Relaxed structures from a DFT study of interstitial H at the perfect basal screw dislocation in AlN (P63mc)

They can include metastable forms and reference structures, such as a clean host or a free molecule. Learned potentials proposed many of the starting structures, and made any amorphous part.

The defect in the dipole's cell (Al288HN288, charge +1), relaxed in r2SCAN:
577
Lattice="16.2484 -14.9327 1.5532 16.1962 14.9327 -1.5536 0 0 12.4276" pbc="T T T"
N 22.725 7.196 -0.68
Al 10.139 7.753 -0.594
Al 20.931 7.784 -0.495
N 20.937 9.676 -0.466
N 20.935 4.711 -0.39
Al 11.948 5.278 -0.384
N 11.934 7.175 -0.434
N 17.332 7.18 -0.374
Al 15.537 7.767 -0.362
N 15.539 9.662 -0.361
Al 11.942 10.236 -0.446
Al 17.332 10.258 -0.361
N 15.543 4.687 -0.283
Al 17.331 5.286 -0.301
N 17.327 12.153 -0.29
Al 15.535 12.74 -0.262
N 11.93 2.193 -0.163
Al 20.903 2.816 -0.25
N 17.319 2.194 -0.127
Al 15.53 2.79 -0.135
N 15.56 -0.298 0.121
Al 17.343 0.297 0.098
N 20.944 -0.309 0.194
Al 11.959 0.291 0.159
Al 22.687 0.333 0.238
N 3.772 2.207 0.183
Al 29.055 2.792 0.178
N 17.342 -2.788 0.29
Al 15.549 -2.196 0.266
N 25.401 2.197 0.303
N 11.962 -2.793 0.357
Al 20.947 -2.209 0.385
N 10.2 -0.302 0.351
Al 10.175 -2.188 0.5
Al 7.443 2.795 0.519
N 10.161 -5.26 0.616
Al 22.752 -4.691 0.626
N 22.742 -2.786 0.602
N 7.439 4.693 0.586
Al 25.462 5.307 0.583
N 26.391 -5.28 0.941
Al 6.535 -4.663 0.922
Al 23.695 2.894 0.887
N 23.671 4.751 0.912
N 9.212 7.18 0.945
Al 23.644 7.776 0.856
N 6.523 -2.765 0.955
Al 9.225 5.274 0.956
Al 26.415 -2.197 1.06
N 20.025 7.196 1.076
Al 12.844 7.76 1.125
N 12.846 9.654 1.114
Al 20.027 10.261 1.107
N 28.19 -2.801 1.204
Al 4.732 -2.192 1.168
N 26.393 -0.307 1.218
N 9.178 2.194 1.236
N 12.852 4.686 1.196
Al 20.019 5.309 1.159
N 14.638 7.175 1.192
Al 18.229 7.778 1.17
N 18.232 9.67 1.184
Al 14.64 10.248 1.193
Al 6.481 0.331 1.302
N 18.237 4.693 1.258
Al 14.644 5.279 1.256
N 14.636 12.144 1.275
Al 18.228 12.744 1.272
N 4.72 -0.295 1.372
N 31.776 -0.295 1.438
Al 28.169 0.288 1.402
N 14.631 2.194 1.437
N 19.999 2.186 1.354
Al 12.842 2.792 1.376
Al 18.212 2.794 1.399
Al 1.118 0.304 1.46
N 14.645 -12.738 1.67
Al 18.239 -12.132 1.698
N 12.875 -0.3 1.729
N 18.256 -0.303 1.682
Al 14.652 0.295 1.656
Al 20.036 0.297 1.705
N 28.135 2.187 1.717
N 18.254 -10.231 1.841
N 14.657 -2.789 1.838
Al 18.23 -2.201 1.833
Al 4.681 2.813 1.779
N 12.865 -10.247 1.912
Al 14.658 -9.653 1.851
Al 20.045 -9.636 1.932
N 14.651 -7.758 1.915
Al 18.243 -7.169 1.933
N 18.246 -5.274 1.924
Al 14.652 -4.684 1.917
N 20.021 -2.809 1.922
Al 12.864 -2.195 1.883
Al 9.222 0.279 1.897
N 6.436 2.185 1.939
Al 26.364 2.798 1.882
N 20.047 -7.735 2.024
Al 12.857 -7.166 1.984
N 12.86 -5.274 1.997
Al 20.036 -4.703 1.987
N 9.237 -2.771 2.098
Al 23.732 -2.245 2.102
N 23.684 -0.296 2.089
N 26.365 4.682 2.098
Al 6.504 5.278 2.127
N 9.247 -7.738 2.158
Al 23.669 -7.16 2.244
N 23.672 -5.233 2.225
Al 9.247 -4.671 2.187
H 22.753 1.388 2.421
N 22.728 7.181 2.435
N 7.453 -5.257 2.45
Al 25.49 -4.698 2.481
Al 7.455 -2.181 2.498
N 22.682 2.401 2.541
Al 22.729 5.287 2.505
Al 10.141 7.752 2.514
N 25.475 -2.797 2.57
N 10.157 4.69 2.556
Al 20.933 7.777 2.616
N 20.938 9.673 2.642
N 3.822 -2.777 2.722
N 7.502 -0.286 2.709
N 20.925 4.729 2.716
Al 11.948 5.278 2.723
N 11.935 7.174 2.672
N 17.333 7.18 2.732
Al 15.538 7.767 2.745
N 15.539 9.661 2.746
Al 11.947 10.235 2.662
Al 17.331 10.258 2.747
Al 29.095 -2.201 2.785
Al 25.433 0.286 2.791
Al 10.153 2.801 2.778
Al 20.869 2.852 2.845
N 15.545 4.687 2.824
Al 17.334 5.286 2.806
N 17.327 12.153 2.817
Al 15.535 12.739 2.845
N 29.086 -0.305 2.938
N 11.929 2.194 2.944
N 2.024 -0.29 2.987
Al 3.806 0.315 2.974
Al 30.869 0.294 3.009
N 17.323 2.194 2.981
Al 15.532 2.79 2.973
N 17.338 -12.73 3.227
Al 15.549 -12.142 3.24
N 15.561 -0.299 3.228
Al 17.343 0.297 3.207
N 20.934 -0.363 3.326
Al 11.958 0.292 3.265
N 3.772 2.207 3.289
Al 29.053 2.789 3.284
N 15.557 -10.245 3.389
Al 17.348 -9.65 3.402
N 17.349 -2.787 3.404
Al 15.552 -2.196 3.376
N 25.387 2.168 3.429
N 20.956 -10.219 3.483
Al 11.962 -9.651 3.493
N 11.949 -7.756 3.545
N 17.345 -7.755 3.477
Al 15.55 -7.168 3.469
N 15.554 -5.273 3.471
Al 17.345 -4.686 3.47
N 11.961 -2.794 3.464
Al 20.843 -2.273 3.495
N 10.2 -0.303 3.457
Al 20.96 -7.156 3.592
N 20.971 -5.233 3.575
Al 11.957 -4.685 3.558
Al 10.175 -2.188 3.607
Al 7.442 2.795 3.624
Al 10.157 -7.158 3.702
N 10.16 -5.264 3.727
Al 22.757 -4.646 3.749
N 22.744 -2.628 3.73
Al 22.746 -0.478 3.675
N 7.439 4.694 3.69
Al 25.44 5.273 3.7
N 22.752 -7.746 3.77
N 26.396 -5.283 4.048
Al 6.535 -4.664 4.029
N 23.651 4.669 4.046
Al 23.642 7.774 3.965
N 6.523 -2.766 4.063
Al 23.664 2.765 4.1
Al 9.226 5.275 4.064
N 9.213 7.181 4.053
Al 26.411 -2.206 4.177
N 20.025 7.194 4.189
Al 12.844 7.759 4.233
N 12.846 9.652 4.222
Al 20.028 10.259 4.214
N 28.191 -2.804 4.31
Al 4.732 -2.192 4.275
N 26.409 -0.32 4.33
N 9.178 2.194 4.342
N 12.853 4.686 4.302
Al 20.021 5.307 4.277
N 14.638 7.174 4.299
Al 18.23 7.776 4.278
N 18.233 9.669 4.291
Al 14.64 10.247 4.301
Al 6.48 0.331 4.409
N 20.012 2.193 4.446
N 18.237 4.694 4.367
Al 14.644 5.279 4.362
N 14.637 12.142 4.382
Al 18.228 12.743 4.379
N 4.719 -0.295 4.479
N 31.776 -0.296 4.543
Al 28.178 0.282 4.509
N 14.631 2.194 4.543
Al 12.842 2.791 4.483
Al 18.22 2.798 4.508
Al 1.118 0.302 4.567
N 14.644 -12.739 4.775
Al 18.239 -12.133 4.805
N 12.874 -0.301 4.835
N 18.254 -0.3 4.79
Al 14.652 0.294 4.762
Al 20.034 0.309 4.808
N 28.14 2.183 4.823
N 18.253 -10.233 4.948
N 14.656 -2.789 4.945
Al 4.681 2.812 4.885
N 12.863 -10.25 5.018
Al 14.657 -9.655 4.957
Al 20.044 -9.637 5.035
N 14.65 -7.759 5.022
Al 18.243 -7.171 5.04
N 18.246 -5.276 5.032
Al 14.652 -4.685 5.024
Al 12.863 -2.196 4.99
Al 18.233 -2.199 4.96
Al 9.221 0.278 5.003
N 6.436 2.185 5.044
Al 26.367 2.787 4.991
N 20.046 -7.738 5.123
Al 12.857 -7.168 5.091
N 12.86 -5.276 5.104
Al 20.036 -4.705 5.126
N 20.025 -2.811 5.076
N 9.236 -2.771 5.205
N 23.768 -0.422 5.236
N 26.367 4.673 5.207
Al 6.505 5.273 5.233
N 9.236 -7.761 5.268
Al 23.669 -7.163 5.346
N 23.675 -5.235 5.318
Al 9.246 -4.67 5.295
Al 23.742 -2.297 5.414
N 22.728 7.172 5.541
N 7.453 -5.259 5.558
Al 25.5 -4.716 5.596
Al 7.454 -2.181 5.605
Al 22.729 5.275 5.613
Al 10.141 7.748 5.628
N 25.508 -2.826 5.699
N 10.159 4.687 5.662
Al 20.936 7.776 5.724
N 20.94 9.671 5.75
N 3.822 -2.778 5.829
N 7.501 -0.286 5.816
N 22.674 2.138 5.78
N 20.936 4.696 5.822
Al 11.949 5.277 5.83
N 11.936 7.172 5.779
N 17.332 7.179 5.839
Al 11.947 10.23 5.773
Al 29.096 -2.205 5.894
Al 25.475 0.252 5.915
Al 10.154 2.798 5.883
N 15.544 4.687 5.93
Al 17.333 5.285 5.914
Al 15.538 7.766 5.852
N 15.539 9.66 5.853
Al 17.332 10.256 5.854
N 17.327 12.152 5.925
N 29.092 -0.308 6.046
N 11.93 2.193 6.05
Al 20.918 2.8 5.963
Al 15.536 12.738 5.952
N 2.024 -0.291 6.094
Al 3.806 0.314 6.081
Al 30.874 0.293 6.116
N 17.324 2.195 6.085
Al 15.532 2.79 6.079
N 17.338 -12.732 6.333
Al 15.549 -12.143 6.346
N 15.559 -0.298 6.334
Al 17.341 0.299 6.313
N 20.958 -0.321 6.41
Al 11.958 0.291 6.372
N 3.772 2.206 6.396
Al 29.056 2.789 6.39
N 15.557 -10.246 6.495
Al 17.348 -9.651 6.509
N 17.342 -2.789 6.514
Al 15.55 -2.196 6.484
N 25.403 2.163 6.536
N 20.955 -10.219 6.589
Al 11.96 -9.653 6.598
N 17.346 -7.755 6.586
Al 15.55 -7.169 6.576
N 15.553 -5.274 6.579
Al 17.344 -4.686 6.579
N 11.96 -2.796 6.57
Al 20.951 -2.219 6.623
N 10.199 -0.303 6.563
Al 22.715 0.312 6.555
N 11.947 -7.758 6.651
Al 20.953 -7.178 6.702
N 20.958 -5.28 6.687
Al 11.956 -4.687 6.664
Al 10.175 -2.188 6.714
Al 7.442 2.792 6.731
Al 10.153 -7.165 6.806
N 10.159 -5.269 6.831
N 7.439 4.69 6.797
Al 25.447 5.278 6.805
N 22.754 -7.753 6.874
Al 22.75 -4.712 6.877
N 22.736 -2.82 6.875
Al 6.535 -4.664 7.136
Al 23.643 7.771 7.07
N 26.397 -5.289 7.166
N 6.523 -2.766 7.169
Al 23.671 2.794 7.198
N 23.66 4.681 7.154
Al 9.228 5.266 7.173
N 9.219 7.165 7.164
Al 26.422 -2.216 7.3
N 20.027 7.184 7.292
Al 12.845 7.758 7.341
N 12.848 9.65 7.332
Al 20.028 10.259 7.321
N 28.199 -2.81 7.424
Al 4.732 -2.193 7.382
N 26.433 -0.33 7.445
N 9.179 2.193 7.449
N 12.852 4.685 7.41
Al 20.025 5.292 7.377
N 14.639 7.173 7.406
Al 18.232 7.772 7.384
N 18.234 9.666 7.398
Al 14.64 10.246 7.409
Al 6.48 0.33 7.516
N 18.236 4.693 7.473
Al 14.644 5.278 7.469
N 14.639 12.141 7.491
Al 18.228 12.742 7.486
N 4.719 -0.295 7.586
Al 28.191 0.283 7.62
N 14.631 2.194 7.649
N 20.003 2.19 7.561
Al 12.842 2.791 7.59
Al 18.22 2.796 7.614
N 31.778 -0.297 7.651
Al 1.119 0.302 7.674
N 14.646 -12.74 7.882
Al 18.238 -12.135 7.911
N 12.874 -0.301 7.941
N 18.251 -0.302 7.892
Al 14.651 0.295 7.869
Al 20.028 0.302 7.907
N 28.147 2.184 7.932
Al 4.681 2.808 7.993
N 12.865 -10.25 8.124
N 18.252 -10.237 8.055
Al 14.658 -9.655 8.064
Al 20.043 -9.645 8.145
N 14.65 -7.759 8.129
Al 18.247 -7.168 8.148
N 18.251 -5.272 8.139
Al 14.652 -4.685 8.131
N 14.654 -2.79 8.052
Al 12.863 -2.197 8.096
Al 18.246 -2.201 8.058
Al 9.222 0.277 8.109
Al 26.375 2.793 8.095
N 20.043 -7.751 8.237
Al 12.856 -7.168 8.197
N 12.86 -5.276 8.21
Al 20.044 -4.691 8.222
N 20.038 -2.793 8.167
N 23.731 -0.318 8.219
N 6.436 2.183 8.152
N 9.236 -2.772 8.311
N 26.372 4.679 8.313
Al 6.503 5.266 8.342
N 9.239 -7.759 8.375
N 23.684 -5.284 8.438
Al 9.246 -4.672 8.4
Al 23.684 -2.21 8.425
Al 23.674 -7.185 8.462
N 22.728 7.175 8.646
N 7.453 -5.261 8.663
Al 25.479 -4.7 8.701
Al 7.454 -2.181 8.711
Al 22.727 5.279 8.719
Al 10.139 7.752 8.731
N 25.466 -2.798 8.799
N 10.16 4.682 8.771
Al 20.934 7.773 8.828
N 3.823 -2.779 8.936
N 7.502 -0.287 8.923
N 22.658 2.162 8.887
N 20.933 4.702 8.93
Al 11.948 5.277 8.937
N 11.935 7.173 8.887
N 17.332 7.179 8.946
N 20.939 9.67 8.856
Al 11.942 10.234 8.877
Al 29.099 -2.205 9.004
Al 25.453 0.265 8.993
Al 10.155 2.796 8.992
N 15.543 4.687 9.038
Al 17.332 5.285 9.02
Al 15.538 7.766 8.959
N 15.54 9.66 8.961
Al 17.332 10.256 8.961
N 17.328 12.152 9.032
Al 20.904 2.807 9.072
Al 15.537 12.739 9.06
N 2.024 -0.292 9.203
N 29.1 -0.308 9.156
Al 3.806 0.314 9.189
Al 30.878 0.294 9.224
N 11.931 2.192 9.157
N 17.321 2.195 9.192
Al 15.531 2.79 9.185
N 17.339 -12.733 9.441
N 15.558 -0.298 9.441
Al 17.34 0.298 9.417
Al 15.551 -12.142 9.453
N 20.947 -0.309 9.515
Al 11.959 0.291 9.479
N 3.772 2.205 9.505
Al 29.061 2.792 9.497
N 15.558 -10.245 9.601
Al 17.349 -9.65 9.615
N 17.346 -2.788 9.616
Al 15.552 -2.196 9.588
Al 22.702 0.324 9.599
N 25.401 2.179 9.637
N 20.954 -10.226 9.698
Al 11.965 -9.65 9.704
N 17.347 -7.754 9.692
Al 15.551 -7.168 9.682
N 15.554 -5.273 9.685
Al 17.346 -4.684 9.683
N 11.96 -2.795 9.677
Al 20.951 -2.209 9.717
N 10.2 -0.303 9.67
N 11.949 -7.755 9.758
Al 20.956 -7.174 9.806
N 20.963 -5.273 9.787
Al 11.956 -4.686 9.77
Al 10.175 -2.188 9.82
Al 7.443 2.792 9.84
Al 10.156 -7.161 9.911
N 10.16 -5.266 9.937
N 22.742 -2.789 9.947
N 7.44 4.69 9.907
Al 25.448 5.286 9.908
N 22.751 -7.766 9.986
Al 22.757 -4.691 9.962
Al 6.535 -4.663 10.241
Al 23.644 7.781 10.172
N 26.393 -5.281 10.267
N 6.522 -2.766 10.276
Al 23.668 2.802 10.289
N 23.66 4.69 10.258
Al 9.228 5.268 10.278
N 9.218 7.168 10.267
Al 26.407 -2.206 10.391
N 20.025 7.187 10.398
Al 12.844 7.76 10.447
N 12.846 9.653 10.437
Al 20.027 10.261 10.426
N 28.189 -2.805 10.527
Al 4.732 -2.192 10.489
N 26.426 -0.317 10.535
N 12.852 4.686 10.517
Al 20.021 5.296 10.483
N 14.638 7.174 10.513
Al 18.23 7.774 10.491
N 18.234 9.668 10.505
Al 14.639 10.247 10.515
Al 6.48 0.33 10.624
N 9.179 2.192 10.557
N 18.234 4.695 10.581
Al 14.643 5.279 10.576
N 14.636 12.144 10.596
Al 18.228 12.744 10.593
N 4.719 -0.295 10.693
Al 28.186 0.287 10.721
N 19.997 2.197 10.675
Al 12.842 2.791 10.697
Al 18.214 2.798 10.721
N 31.778 -0.296 10.761
Al 1.119 0.303 10.783
N 14.63 2.194 10.757
N 14.65 -12.739 10.99
Al 18.238 -12.134 11.019
N 12.874 -0.3 11.049
N 18.248 -0.301 10.999
Al 14.652 0.294 10.976
Al 20.022 0.309 11.01
N 28.146 2.188 11.036
Al 4.681 2.812 11.101
N 12.868 -10.247 11.231
N 18.252 -10.235 11.162
Al 14.66 -9.653 11.17
N 14.652 -7.758 11.235
N 18.252 -5.27 11.245
Al 14.652 -4.684 11.236
N 14.655 -2.789 11.157
Al 12.863 -2.196 11.202
Al 18.245 -2.2 11.159
Al 9.222 0.277 11.217
Al 26.379 2.808 11.192
Al 20.044 -9.643 11.251
N 20.044 -7.748 11.342
Al 12.858 -7.165 11.303
Al 18.247 -7.167 11.253
N 12.861 -5.274 11.317
Al 20.045 -4.688 11.318
N 20.039 -2.79 11.266
N 23.736 -0.312 11.314
N 6.436 2.184 11.26
N 9.237 -2.769 11.418
N 26.375 4.691 11.415
Al 6.506 5.274 11.45
N 9.24 -7.752 11.48
N 23.682 -5.274 11.537
Al 9.248 -4.667 11.506
Al 23.685 -2.205 11.492
Al 23.674 -7.179 11.562
N 7.455 -5.254 11.768
Al 25.478 -4.693 11.802
Al 7.454 -2.181 11.818
Al 22.723 5.309 11.811
N 25.463 -2.789 11.902
N 10.158 4.687 11.879
N 3.822 -2.777 12.042
N 7.502 -0.287 12.03
N 22.658 2.173 11.982
Al 29.096 -2.202 12.105
Al 25.457 0.28 12.078
Al 10.154 2.798 12.1
N 2.025 -0.291 12.309
N 29.087 -0.305 12.264
Al 3.806 0.315 12.295
Al 30.87 0.295 12.332
N 17.339 -12.731 12.549
Al 15.551 -12.142 12.561
N 15.558 -10.244 12.71
Al 17.349 -9.649 12.722
N 20.956 -10.219 12.806
Al 11.969 -9.645 12.81
N 17.347 -7.754 12.798
Al 15.551 -7.168 12.789
N 15.553 -5.273 12.791
Al 17.344 -4.685 12.787
N 11.951 -7.752 12.864
Al 20.956 -7.172 12.909
N 20.962 -5.272 12.888
Al 11.958 -4.684 12.877
Al 10.159 -7.154 13.016
N 22.754 -7.752 13.095
